Relaxed structures: Pnma Ru4Si3(001) on Fm-3m ThO2(111)

4 cells of Ru4Si3(001) on 6 of ThO2(111), with [010] along [10-1]; the film is strained by −0.7% and −1.4% in the plane and +1.2% along its normal. The learned potential PET-MAD placed the film on the substrate, for up to three pairs of terminations. DFT then relaxed up to 6 Å on each side of the interface, with the rest of the substrate held and the rest of the film rigid, and the same atoms of each slab alone.

The interface (72 O, 64 Ru, 48 Si and 36 Th atoms), relaxed in r2SCAN+rVV10:
220
Lattice="3.9524 0 0 0 20.5375 0 0 0 50.4" pbc="T T F"
O 3.948 0.001 7.567
O 1.972 3.424 7.567
O 3.948 6.847 7.567
O 1.972 10.27 7.567
O 3.948 13.693 7.567
O 1.972 17.116 7.567
Th 1.973 1.14 8.303
Th 3.95 4.563 8.303
Th 1.973 7.986 8.303
Th 3.95 11.409 8.303
Th 1.973 14.832 8.303
Th 3.95 18.255 8.303
O 3.951 2.284 9.144
O 1.975 5.707 9.144
O 3.951 9.13 9.144
O 1.975 12.553 9.144
O 3.951 15.976 9.144
O 1.975 19.399 9.144
O 1.976 1.141 10.654
O 0 4.563 10.654
O 1.976 7.986 10.654
O 0 11.409 10.654
O 1.976 14.832 10.654
O 0 18.255 10.654
Th 3.95 2.282 11.472
Th 1.974 5.705 11.472
Th 3.95 9.128 11.472
Th 1.974 12.55 11.472
Th 3.95 15.973 11.472
Th 1.974 19.396 11.472
O 0 0 12.289
O 1.976 3.423 12.289
O 0 6.846 12.289
O 1.976 10.269 12.289
O 0 13.692 12.289
O 1.976 17.115 12.289
O 0 2.282 13.902
O 1.976 5.705 13.902
O 0 9.128 13.902
O 1.976 12.551 13.902
O 0 15.974 13.902
O 1.976 19.396 13.902
Th 0 0 14.709
Th 1.976 3.423 14.709
Th 0 6.846 14.709
Th 1.976 10.269 14.709
Th 0 13.692 14.709
Th 1.976 17.115 14.709
O 1.976 1.141 15.516
O 0 4.564 15.516
O 1.976 7.987 15.516
O 0 11.41 15.516
O 1.976 14.833 15.516
O 0 18.256 15.516
O 0 0 17.129
O 1.976 3.423 17.129
O 0 6.846 17.129
O 1.976 10.269 17.129
O 0 13.692 17.129
O 1.976 17.115 17.129
Th 1.976 1.141 17.936
Th 0 4.564 17.936
Th 1.976 7.987 17.936
Th 0 11.41 17.936
Th 1.976 14.833 17.936
Th 0 18.256 17.936
O 0 2.282 18.743
O 1.976 5.705 18.743
O 0 9.128 18.743
O 1.976 12.551 18.743
O 0 15.974 18.743
O 1.976 19.396 18.743
O 1.966 7.975 20.347
O 0.011 18.244 20.347
O 1.998 1.153 20.354
O 0.011 4.57 20.363
O 3.931 11.422 20.354
O 1.966 14.839 20.363
Th 3.925 9.125 21.146
Th 2.004 19.394 21.146
Th 0.022 2.285 21.162
Th 1.98 5.712 21.174
Th 1.955 12.554 21.162
Th 3.949 15.98 21.174
O 1.935 10.257 21.939
O 0.042 20.526 21.939
O 2.003 3.436 21.993
O 3.95 6.857 22.003
O 3.926 13.704 21.993
O 1.98 17.126 22.003
O 3.888 9.182 23.524
O 2.041 19.451 23.524
O 0.073 2.222 23.55
O 1.963 5.726 23.572
O 1.904 12.49 23.55
O 0.014 15.995 23.572
Th 1.845 10.241 24.324
Th 0.132 20.51 24.324
Th 1.941 3.46 24.385
Th 0.011 6.851 24.409
Th 0.037 13.729 24.385
Th 1.966 17.12 24.409
O 1.99 8.074 25.037
O 3.939 18.342 25.036
O 3.927 4.527 25.053
O 2.002 14.796 25.053
O 2.227 1.103 25.307
O 3.703 11.37 25.307
Si 2.835 1.518 26.912
Si 3.096 11.786 26.913
Ru 2.774 8.813 27.05
Ru 3.157 19.081 27.05
Ru 3.073 4.085 27.107
Ru 2.858 14.353 27.106
Si 2.812 6.442 27.26
Si 3.12 16.709 27.259
Ru 0.918 2.189 27.965
Ru 1.06 12.456 27.966
Ru 0.864 7.134 28.162
Ru 1.115 17.403 28.162
Si 0.918 9.537 28.376
Si 1.061 19.805 28.376
Si 1.026 4.483 28.516
Si 0.953 14.751 28.515
Ru 2.961 0.471 29.115
Ru 2.971 10.739 29.116
Ru 2.916 5.604 29.429
Ru 3.015 15.872 29.429
Ru 2.902 3.037 29.743
Ru 3.029 13.305 29.744
Ru 2.922 8.188 29.784
Ru 3.01 18.456 29.783
Si 0.958 1.817 30.38
Si 1.021 12.086 30.381
Si 0.956 7.022 30.588
Si 1.023 17.291 30.588
Ru 0.963 9.77 30.924
Ru 1.017 20.039 30.924
Ru 0.955 4.62 31.013
Ru 1.024 14.888 31.013
Ru 2.981 1.298 31.965
Ru 2.951 6.455 32.018
Si 2.948 9.012 32.048
Ru 2.95 11.567 31.965
Ru 2.981 16.723 32.018
Si 2.984 19.28 32.048
Si 2.941 3.803 32.055
Si 2.99 14.072 32.055
Si 0.99 0.477 33.23
Si 0.99 5.611 33.23
Si 0.99 10.745 33.23
Si 0.99 15.88 33.23
Ru 0.989 2.953 33.32
Ru 0.989 8.088 33.32
Ru 0.989 13.222 33.32
Ru 0.989 18.356 33.32
Ru 2.966 4.742 34.332
Ru 2.966 9.876 34.332
Ru 2.966 15.01 34.332
Ru 2.966 20.145 34.332
Si 2.965 2.085 34.422
Si 2.965 7.219 34.422
Si 2.965 12.354 34.422
Si 2.965 17.488 34.422
Si 0.988 3.84 35.614
Si 0.988 8.974 35.614
Si 0.988 14.108 35.614
Si 0.988 19.243 35.614
Ru 0.988 1.234 35.676
Ru 0.988 6.368 35.676
Ru 0.988 11.503 35.676
Ru 0.988 16.637 35.676
Ru 2.965 3.05 36.665
Ru 2.965 8.184 36.665
Ru 2.965 13.319 36.665
Ru 2.965 18.453 36.665
Si 2.964 0.655 37.125
Si 2.964 5.789 37.125
Si 2.964 10.924 37.125
Si 2.964 16.058 37.125
Ru 0.989 4.638 37.919
Ru 0.989 9.772 37.919
Ru 0.989 14.906 37.919
Ru 0.989 20.041 37.919
Ru 0.986 2.075 38.378
Ru 0.986 7.209 38.378
Ru 0.986 12.343 38.378
Ru 0.986 17.478 38.378
Si 2.962 3.185 39.254
Si 2.962 8.32 39.254
Si 2.962 13.454 39.254
Si 2.962 18.589 39.254
Ru 2.964 0.482 39.608
Ru 2.964 5.616 39.608
Ru 2.964 10.75 39.608
Ru 2.964 15.885 39.608
Ru 0.985 3.831 40.553
Ru 0.985 8.966 40.553
Ru 0.985 14.1 40.553
Ru 0.985 19.234 40.553
Si 0.987 1.263 40.672
Si 0.987 6.398 40.672
Si 0.987 11.532 40.672
Si 0.987 16.666 40.672
Ru 2.964 2.201 41.853
Si 2.962 4.647 41.913
Ru 2.964 7.335 41.853
Si 2.962 9.782 41.913
Ru 2.964 12.47 41.853
Si 2.962 14.916 41.913
Ru 2.964 17.604 41.853
Si 2.962 20.05 41.913
Ru 0.985 0.393 42.901
Si 0.988 3.072 42.934
Ru 0.985 5.527 42.901
Si 0.988 8.206 42.934
Ru 0.985 10.662 42.901
Si 0.988 13.341 42.934
Ru 0.985 15.796 42.901
Si 0.988 18.475 42.934

The strained slab of Pnma Ru4Si3(001) alone (64 Ru and 48 Si atoms), relaxed in r2SCAN+rVV10:
112
Lattice="3.9524 0 0 0 20.5375 0 0 0 30.24" pbc="T T F"
Si 2.966 1.245 7.148
Si 2.966 6.38 7.148
Si 2.966 11.514 7.148
Si 2.966 16.649 7.148
Ru 2.966 3.896 7.294
Ru 2.966 9.03 7.294
Ru 2.966 14.164 7.294
Ru 2.966 19.299 7.294
Ru 0.99 2.023 8.103
Ru 0.99 7.157 8.102
Ru 0.99 12.291 8.102
Ru 0.99 17.426 8.103
Si 0.99 4.406 8.596
Si 0.99 9.541 8.596
Si 0.99 14.675 8.596
Si 0.99 19.809 8.596
Ru 2.966 0.459 9.435
Ru 2.966 5.593 9.435
Ru 2.966 10.728 9.435
Ru 2.966 15.862 9.435
Ru 2.966 3.024 9.873
Ru 2.966 8.159 9.873
Ru 2.966 13.293 9.873
Ru 2.966 18.428 9.873
Si 0.99 1.825 10.563
Si 0.99 6.96 10.563
Si 0.99 12.094 10.563
Si 0.99 17.229 10.563
Ru 0.99 4.602 11.092
Ru 0.99 9.736 11.092
Ru 0.99 14.871 11.092
Ru 0.99 20.005 11.092
Ru 2.966 1.295 12.113
Ru 2.966 6.43 12.113
Ru 2.966 11.564 12.113
Ru 2.966 16.698 12.113
Si 2.966 3.824 12.177
Si 2.966 8.958 12.177
Si 2.966 14.093 12.177
Si 2.966 19.227 12.177
Si 0.99 0.468 13.352
Ru 0.99 2.945 13.443
Si 0.99 5.602 13.352
Ru 0.99 8.079 13.443
Si 0.99 10.737 13.352
Ru 0.99 13.214 13.443
Si 0.99 15.871 13.352
Ru 0.99 18.348 13.443
Si 2.965 2.077 14.545
Ru 2.966 4.733 14.454
Si 2.965 7.211 14.545
Ru 2.966 9.867 14.454
Si 2.965 12.345 14.545
Ru 2.966 15.002 14.454
Si 2.965 17.48 14.545
Ru 2.966 20.136 14.454
Si 0.989 3.831 15.737
Si 0.989 8.966 15.737
Si 0.989 14.1 15.737
Si 0.989 19.234 15.737
Ru 0.988 1.226 15.798
Ru 0.988 6.36 15.798
Ru 0.988 11.494 15.798
Ru 0.988 16.629 15.798
Ru 2.965 3.042 16.788
Ru 2.965 8.176 16.788
Ru 2.965 13.31 16.788
Ru 2.965 18.445 16.788
Si 2.964 0.646 17.248
Si 2.964 5.781 17.248
Si 2.964 10.915 17.248
Si 2.964 16.05 17.248
Ru 0.989 4.629 18.042
Ru 0.989 9.763 18.042
Ru 0.989 14.898 18.042
Ru 0.989 20.032 18.042
Ru 0.986 2.066 18.5
Ru 0.986 7.2 18.5
Ru 0.986 12.335 18.5
Ru 0.986 17.469 18.5
Si 2.962 3.177 19.377
Si 2.962 8.311 19.377
Si 2.962 13.446 19.377
Si 2.962 18.58 19.377
Ru 2.964 0.473 19.73
Ru 2.964 5.607 19.73
Ru 2.964 10.742 19.73
Ru 2.964 15.876 19.73
Ru 0.985 3.823 20.675
Ru 0.985 8.957 20.675
Ru 0.985 14.091 20.675
Ru 0.985 19.226 20.675
Si 0.987 1.255 20.795
Si 0.987 6.389 20.795
Si 0.987 11.524 20.795
Si 0.987 16.658 20.795
Ru 2.964 2.192 21.976
Si 2.962 4.639 22.036
Ru 2.964 7.327 21.976
Si 2.962 9.773 22.036
Ru 2.964 12.461 21.976
Si 2.962 14.908 22.036
Ru 2.964 17.595 21.976
Si 2.962 20.042 22.036
Ru 0.986 0.384 23.024
Ru 0.986 5.519 23.024
Ru 0.986 10.653 23.024
Ru 0.986 15.787 23.024
Si 0.988 3.063 23.056
Si 0.988 8.198 23.056
Si 0.988 13.332 23.056
Si 0.988 18.467 23.056

The interface (72 O, 64 Ru, 48 Si and 36 Th atoms), relaxed in r2SCAN+rVV10:
220
Lattice="3.9524 0 0 0 20.5375 0 0 0 50.4" pbc="T T F"
O 3.948 0.001 7.493
O 1.972 3.424 7.493
O 3.948 6.847 7.493
O 1.972 10.27 7.493
O 3.948 13.693 7.493
O 1.972 17.116 7.493
Th 1.973 1.14 8.228
Th 3.95 4.563 8.228
Th 1.973 7.986 8.228
Th 3.95 11.409 8.228
Th 1.973 14.832 8.228
Th 3.95 18.255 8.228
O 3.951 2.284 9.069
O 1.975 5.707 9.069
O 3.951 9.13 9.069
O 1.975 12.553 9.069
O 3.951 15.976 9.069
O 1.975 19.399 9.069
O 1.976 1.141 10.579
O 0 4.563 10.579
O 1.976 7.986 10.579
O 0 11.409 10.579
O 1.976 14.832 10.579
O 0 18.255 10.579
Th 3.95 2.282 11.397
Th 1.974 5.705 11.397
Th 3.95 9.128 11.397
Th 1.974 12.55 11.397
Th 3.95 15.973 11.397
Th 1.974 19.396 11.397
O 0 0 12.214
O 1.976 3.423 12.214
O 0 6.846 12.214
O 1.976 10.269 12.214
O 0 13.692 12.214
O 1.976 17.115 12.214
O 0 2.282 13.827
O 1.976 5.705 13.827
O 0 9.128 13.827
O 1.976 12.551 13.827
O 0 15.974 13.827
O 1.976 19.396 13.827
Th 0 0 14.634
Th 1.976 3.423 14.634
Th 0 6.846 14.634
Th 1.976 10.269 14.634
Th 0 13.692 14.634
Th 1.976 17.115 14.634
O 1.976 1.141 15.441
O 0 4.564 15.441
O 1.976 7.987 15.441
O 0 11.41 15.441
O 1.976 14.833 15.441
O 0 18.256 15.441
O 0 0 17.055
O 1.976 3.423 17.055
O 0 6.846 17.055
O 1.976 10.269 17.055
O 0 13.692 17.055
O 1.976 17.115 17.055
Th 1.976 1.141 17.861
Th 0 4.564 17.861
Th 1.976 7.987 17.861
Th 0 11.41 17.861
Th 1.976 14.833 17.861
Th 0 18.256 17.861
O 0 2.282 18.668
O 1.976 5.705 18.668
O 0 9.128 18.668
O 1.976 12.551 18.668
O 0 15.974 18.668
O 1.976 19.396 18.668
O 1.985 1.147 20.285
O 3.94 4.551 20.273
O 1.956 7.994 20.284
O 3.944 11.415 20.285
O 1.989 14.819 20.273
O 0.021 18.262 20.284
Th 0 2.284 21.094
Th 1.948 5.7 21.074
Th 3.932 9.128 21.092
Th 1.976 12.553 21.094
Th 0.028 15.968 21.073
Th 1.997 19.397 21.092
O 0.026 0.018 21.913
O 1.97 3.425 21.924
O 3.912 6.824 21.874
O 1.951 10.287 21.913
O 0.007 13.694 21.924
O 2.018 17.093 21.874
O 3.935 2.319 23.507
O 1.917 5.73 23.46
O 3.883 9.061 23.464
O 1.994 12.588 23.507
O 0.061 15.998 23.46
O 2.046 19.331 23.464
Th 3.917 0.03 24.311
Th 1.973 3.423 24.318
Th 3.823 6.814 24.261
Th 2.014 10.299 24.311
Th 0.005 13.691 24.319
Th 2.107 17.082 24.26
O 1.936 1.086 24.987
O 0.009 4.643 25.01
O 0.042 11.355 24.986
O 1.97 14.912 25.009
O 1.787 7.985 25.148
O 0.191 18.253 25.148
Si 1.226 8.1 26.84
Si 0.756 18.369 26.839
Ru 0.926 5.162 27.007
Ru 1.058 15.432 27.007
Ru 1.142 0.337 27.118
Ru 0.842 10.607 27.119
Si 1.049 2.813 27.345
Si 0.936 13.082 27.344
Ru 3.061 7.221 28.054
Si 2.859 9.71 28.07
Ru 2.874 17.49 28.054
Si 3.077 19.98 28.071
Si 2.934 4.624 28.205
Si 3.002 14.893 28.205
Ru 3.04 2.108 28.382
Ru 2.897 12.378 28.382
Si 1.07 6.296 29.289
Si 0.914 16.565 29.29
Si 1.018 1.052 29.448
Ru 1.008 8.816 29.42
Si 0.967 11.321 29.448
Ru 0.977 19.085 29.42
Ru 1.042 3.789 29.535
Ru 0.942 14.058 29.535
Ru 3.022 5.578 30.434
Ru 2.914 15.847 30.434
Ru 2.971 0.286 30.491
Ru 2.967 10.554 30.491
Si 2.989 3.115 30.831
Si 2.972 8.159 30.784
Si 2.947 13.384 30.83
Si 2.964 18.428 30.785
Ru 1.003 1.971 31.677
Ru 1.006 7.114 31.681
Ru 0.98 12.239 31.677
Ru 0.977 17.383 31.681
Ru 0.993 4.543 32.142
Ru 0.993 9.678 32.142
Ru 0.993 14.812 32.142
Ru 0.993 19.946 32.142
Si 2.97 0.564 32.932
Si 2.97 5.698 32.932
Si 2.97 10.832 32.932
Si 2.97 15.967 32.932
Ru 2.967 2.958 33.398
Ru 2.967 8.092 33.398
Ru 2.967 13.227 33.398
Ru 2.967 18.361 33.398
Ru 0.992 1.137 34.384
Ru 0.992 6.272 34.384
Ru 0.992 11.406 34.384
Ru 0.992 16.541 34.384
Si 0.991 3.742 34.452
Si 0.991 8.877 34.452
Si 0.991 14.011 34.452
Si 0.991 19.145 34.452
Si 2.968 1.987 35.641
Si 2.968 7.121 35.641
Si 2.968 12.255 35.641
Si 2.968 17.39 35.641
Ru 2.967 4.644 35.731
Ru 2.967 9.779 35.731
Ru 2.967 14.913 35.731
Ru 2.967 20.047 35.731
Ru 0.991 2.856 36.742
Ru 0.991 7.991 36.742
Ru 0.991 13.125 36.742
Ru 0.991 18.259 36.742
Si 0.991 0.378 36.833
Si 0.991 5.513 36.833
Si 0.991 10.647 36.833
Si 0.991 15.781 36.833
Si 2.966 3.758 38.025
Si 2.966 8.893 38.025
Si 2.966 14.027 38.025
Si 2.966 19.161 38.025
Ru 2.966 1.229 38.086
Ru 2.966 6.364 38.086
Ru 2.966 11.498 38.086
Ru 2.966 16.632 38.086
Ru 0.99 4.537 39.079
Ru 0.99 9.672 39.079
Ru 0.99 14.806 39.079
Ru 0.99 19.941 39.079
Si 0.992 1.773 39.594
Si 0.992 6.907 39.594
Si 0.992 12.042 39.594
Si 0.992 17.176 39.594
Ru 2.968 2.973 40.31
Ru 2.968 8.107 40.31
Ru 2.968 13.242 40.31
Ru 2.968 18.376 40.31
Ru 2.967 0.409 40.73
Ru 2.967 5.543 40.73
Ru 2.967 10.678 40.73
Ru 2.967 15.812 40.73
Si 0.992 4.364 41.607
Si 0.992 9.498 41.607
Si 0.992 14.633 41.607
Si 0.992 19.767 41.607
Ru 0.991 1.963 42.07
Ru 0.991 7.098 42.07
Ru 0.991 12.232 42.07
Ru 0.991 17.367 42.07
Ru 2.966 3.87 42.899
Ru 2.966 9.005 42.899
Ru 2.966 14.139 42.899
Ru 2.966 19.274 42.899
Si 2.967 1.189 43.015
Si 2.967 6.323 43.015
Si 2.967 11.458 43.015
Si 2.967 16.592 43.015

The strained slab of Pnma Ru4Si3(001) alone (64 Ru and 48 Si atoms), relaxed in r2SCAN+rVV10:
112
Lattice="3.9524 0 0 0 20.5375 0 0 0 30.24" pbc="T T F"
Si 0.995 2.902 7.138
Si 0.995 8.036 7.138
Si 0.995 13.17 7.138
Si 0.995 18.305 7.138
Ru 0.995 0.254 7.193
Ru 0.995 5.388 7.193
Ru 0.995 10.523 7.193
Ru 0.995 15.657 7.193
Ru 2.971 2.014 8.14
Ru 2.971 7.148 8.14
Ru 2.971 12.282 8.14
Ru 2.971 17.417 8.14
Si 2.971 4.495 8.195
Si 2.971 9.63 8.195
Si 2.971 14.764 8.195
Si 2.971 19.899 8.195
Si 0.995 1.115 9.439
Si 0.995 6.25 9.439
Si 0.995 11.384 9.439
Si 0.995 16.518 9.439
Ru 0.995 3.657 9.512
Ru 0.995 8.791 9.512
Ru 0.995 13.926 9.512
Ru 0.995 19.06 9.512
Ru 2.971 0.354 10.476
Ru 2.971 5.489 10.476
Ru 2.971 10.623 10.476
Ru 2.971 15.758 10.476
Si 2.971 3.071 10.892
Si 2.971 8.206 10.892
Si 2.971 13.34 10.892
Si 2.971 18.474 10.892
Ru 0.994 1.937 11.739
Ru 0.994 7.071 11.739
Ru 0.994 12.205 11.739
Ru 0.994 17.34 11.739
Ru 0.996 4.508 12.191
Ru 0.996 9.642 12.191
Ru 0.996 14.776 12.191
Ru 0.996 19.911 12.191
Si 2.972 0.528 12.981
Si 2.972 5.662 12.981
Si 2.972 10.797 12.981
Si 2.972 15.931 12.981
Ru 2.97 2.922 13.446
Ru 2.97 8.057 13.446
Ru 2.97 13.191 13.446
Ru 2.97 18.326 13.446
Ru 0.995 1.102 14.433
Ru 0.995 6.236 14.433
Ru 0.995 11.371 14.433
Ru 0.995 16.505 14.433
Si 0.994 3.707 14.501
Si 0.994 8.841 14.501
Si 0.994 13.975 14.501
Si 0.994 19.11 14.501
Si 2.97 1.951 15.689
Si 2.97 7.085 15.689
Si 2.97 12.22 15.689
Si 2.97 17.354 15.689
Ru 2.97 4.609 15.779
Ru 2.97 9.743 15.779
Ru 2.97 14.877 15.779
Ru 2.97 20.012 15.779
Ru 0.994 2.821 16.791
Ru 0.994 7.955 16.791
Ru 0.994 13.089 16.791
Ru 0.994 18.224 16.791
Si 0.993 0.343 16.882
Si 0.993 5.477 16.882
Si 0.993 10.611 16.882
Si 0.993 15.746 16.882
Ru 2.969 1.194 18.135
Si 2.969 3.723 18.074
Ru 2.969 6.328 18.135
Si 2.969 8.857 18.074
Ru 2.969 11.463 18.135
Si 2.969 13.991 18.074
Ru 2.969 16.597 18.135
Si 2.969 19.126 18.074
Ru 0.993 4.502 19.128
Ru 0.993 9.636 19.128
Ru 0.993 14.771 19.128
Ru 0.993 19.905 19.128
Si 0.994 1.737 19.643
Si 0.994 6.872 19.643
Si 0.994 12.006 19.643
Si 0.994 17.14 19.643
Ru 2.971 2.937 20.359
Ru 2.971 8.072 20.359
Ru 2.971 13.206 20.359
Ru 2.971 18.34 20.359
Ru 2.969 0.373 20.779
Ru 2.969 5.508 20.779
Ru 2.969 10.642 20.779
Ru 2.969 15.777 20.779
Si 0.994 4.328 21.655
Si 0.994 9.463 21.655
Si 0.994 14.597 21.655
Si 0.994 19.731 21.655
Ru 0.993 1.928 22.119
Ru 0.993 7.062 22.119
Ru 0.993 12.197 22.119
Ru 0.993 17.331 22.119
Ru 2.969 3.835 22.948
Ru 2.969 8.969 22.948
Ru 2.969 14.104 22.948
Ru 2.969 19.238 22.948
Si 2.969 1.153 23.064
Si 2.969 6.288 23.064
Si 2.969 11.422 23.064
Si 2.969 16.556 23.064

The interface (72 O, 64 Ru, 48 Si and 36 Th atoms), relaxed in r2SCAN+rVV10:
220
Lattice="3.9524 0 0 0 20.5375 0 0 0 50.4" pbc="T T F"
O 3.948 0.001 7.598
O 1.972 3.424 7.598
O 3.948 6.847 7.598
O 1.972 10.27 7.598
O 3.948 13.693 7.598
O 1.972 17.116 7.598
Th 1.973 1.14 8.334
Th 3.95 4.563 8.334
Th 1.973 7.986 8.334
Th 3.95 11.409 8.334
Th 1.973 14.832 8.334
Th 3.95 18.255 8.334
O 3.951 2.284 9.174
O 1.975 5.707 9.174
O 3.951 9.13 9.174
O 1.975 12.553 9.174
O 3.951 15.976 9.174
O 1.975 19.399 9.174
O 1.976 1.141 10.685
O 0 4.563 10.685
O 1.976 7.986 10.685
O 0 11.409 10.685
O 1.976 14.832 10.685
O 0 18.255 10.685
Th 3.95 2.282 11.503
Th 1.974 5.705 11.503
Th 3.95 9.128 11.503
Th 1.974 12.55 11.503
Th 3.95 15.973 11.503
Th 1.974 19.396 11.503
O 0 0 12.319
O 1.976 3.423 12.319
O 0 6.846 12.319
O 1.976 10.269 12.319
O 0 13.692 12.319
O 1.976 17.115 12.319
O 0 2.282 13.933
O 1.976 5.705 13.933
O 0 9.128 13.933
O 1.976 12.551 13.933
O 0 15.974 13.933
O 1.976 19.396 13.933
Th 0 0 14.74
Th 1.976 3.423 14.74
Th 0 6.846 14.74
Th 1.976 10.269 14.74
Th 0 13.692 14.74
Th 1.976 17.115 14.74
O 1.976 1.141 15.547
O 0 4.564 15.547
O 1.976 7.987 15.547
O 0 11.41 15.547
O 1.976 14.833 15.547
O 0 18.256 15.547
O 0 0 17.16
O 1.976 3.423 17.16
O 0 6.846 17.16
O 1.976 10.269 17.16
O 0 13.692 17.16
O 1.976 17.115 17.16
Th 1.976 1.141 17.967
Th 0 4.564 17.967
Th 1.976 7.987 17.967
Th 0 11.41 17.967
Th 1.976 14.833 17.967
Th 0 18.256 17.967
O 0 2.282 18.774
O 1.976 5.705 18.774
O 0 9.128 18.774
O 1.976 12.551 18.774
O 0 15.974 18.774
O 1.976 19.396 18.774
O 1.957 1.149 20.389
O 3.947 4.569 20.392
O 1.99 7.974 20.377
O 0.02 11.417 20.389
O 1.982 14.837 20.392
O 3.939 18.243 20.377
Th 3.936 2.283 21.196
Th 1.98 5.708 21.203
Th 0.029 9.121 21.177
Th 1.993 12.552 21.196
Th 3.949 15.977 21.202
Th 1.948 19.39 21.177
O 1.957 3.441 22.019
O 0.012 6.852 22.028
O 2.017 10.244 21.978
O 0.02 13.709 22.019
O 1.966 17.121 22.028
O 3.912 20.512 21.979
O 3.894 2.203 23.572
O 2.001 5.757 23.61
O 0.064 9.155 23.567
O 2.036 12.473 23.572
O 3.929 16.025 23.61
O 1.914 19.424 23.567
Th 2.026 3.451 24.417
Th 0.014 6.844 24.43
Th 2.097 10.235 24.36
Th 3.905 13.719 24.417
Th 1.963 17.113 24.429
Th 3.833 20.503 24.361
O 0.045 4.521 25.051
O 1.98 8.08 25.142
O 1.933 14.79 25.052
O 3.951 18.348 25.143
O 1.798 1.124 25.286
O 0.179 11.392 25.286
Si 1.224 1.261 26.974
Si 0.758 11.53 26.973
Ru 1.037 8.638 27.126
Ru 0.948 18.905 27.126
Ru 0.886 3.805 27.176
Ru 1.1 14.072 27.176
Si 0.949 6.272 27.433
Si 1.037 16.54 27.434
Si 2.906 2.883 28.113
Si 3.032 13.152 28.114
Ru 3 0.294 28.276
Si 2.983 8.034 28.332
Ru 2.938 10.562 28.278
Si 2.956 18.303 28.333
Ru 2.91 5.475 28.48
Ru 3.029 15.743 28.48
Ru 0.995 2.019 29.382
Si 0.945 9.673 29.449
Ru 0.992 12.288 29.383
Si 1.04 19.941 29.448
Si 0.962 4.437 29.546
Si 1.024 14.706 29.546
Ru 0.957 7.218 29.593
Ru 1.029 17.486 29.593
Si 2.969 1.17 30.62
Si 2.97 11.439 30.62
Si 2.958 6.293 30.73
Ru 2.934 8.887 30.747
Si 2.982 16.561 30.73
Ru 3.005 19.156 30.746
Ru 2.962 3.672 30.752
Ru 2.977 13.941 30.752
Ru 1.001 0.395 31.729
Ru 0.986 10.664 31.729
Ru 0.987 5.455 31.776
Ru 1 15.724 31.776
Si 0.991 3.054 32.163
Si 0.978 8.258 32.152
Si 0.994 13.322 32.163
Si 1.008 18.528 32.153
Ru 2.969 1.974 32.965
Ru 2.969 7.108 32.965
Ru 2.969 12.243 32.965
Ru 2.969 17.377 32.965
Ru 2.971 4.541 33.44
Ru 2.971 9.676 33.44
Ru 2.971 14.81 33.44
Ru 2.971 19.945 33.44
Si 0.995 0.562 34.23
Si 0.995 5.696 34.23
Si 0.995 10.831 34.23
Si 0.995 15.965 34.23
Ru 0.993 2.956 34.695
Ru 0.993 8.091 34.695
Ru 0.993 13.225 34.695
Ru 0.993 18.359 34.695
Ru 2.97 1.136 35.682
Si 2.969 3.741 35.75
Ru 2.97 6.27 35.682
Si 2.969 8.875 35.75
Ru 2.97 11.405 35.682
Si 2.969 14.009 35.75
Ru 2.97 16.539 35.682
Si 2.969 19.144 35.75
Si 0.993 1.985 36.938
Si 0.993 7.119 36.938
Si 0.993 12.254 36.938
Si 0.993 17.388 36.938
Ru 0.993 4.643 37.028
Ru 0.993 9.777 37.028
Ru 0.993 14.911 37.028
Ru 0.993 20.046 37.028
Ru 2.969 2.854 38.04
Ru 2.969 7.989 38.04
Ru 2.969 13.123 38.04
Ru 2.969 18.258 38.04
Si 2.969 0.377 38.131
Si 2.969 5.511 38.131
Si 2.969 10.645 38.131
Si 2.969 15.78 38.131
Si 0.992 3.782 39.302
Si 0.992 8.916 39.302
Si 0.992 14.05 39.302
Si 0.992 19.185 39.302
Ru 0.991 1.242 39.407
Ru 0.991 6.377 39.407
Ru 0.991 11.511 39.407
Ru 0.991 16.645 39.407
Ru 2.968 4.577 40.344
Ru 2.968 9.711 40.344
Ru 2.968 14.846 40.344
Ru 2.968 19.98 40.344
Si 2.968 1.984 40.611
Si 2.968 7.118 40.611
Si 2.968 12.253 40.611
Si 2.968 17.387 40.611
Ru 0.991 3.074 41.621
Ru 0.991 8.208 41.621
Ru 0.991 13.343 41.621
Ru 0.991 18.477 41.621
Ru 0.995 0.454 42.07
Ru 0.995 5.588 42.07
Ru 0.995 10.723 42.07
Ru 0.995 15.857 42.07
Si 2.967 4.065 42.795
Si 2.967 9.199 42.795
Si 2.967 14.334 42.795
Si 2.967 19.468 42.795
Ru 2.97 1.606 42.917
Ru 2.97 6.74 42.917
Ru 2.97 11.874 42.917
Ru 2.97 17.009 42.917
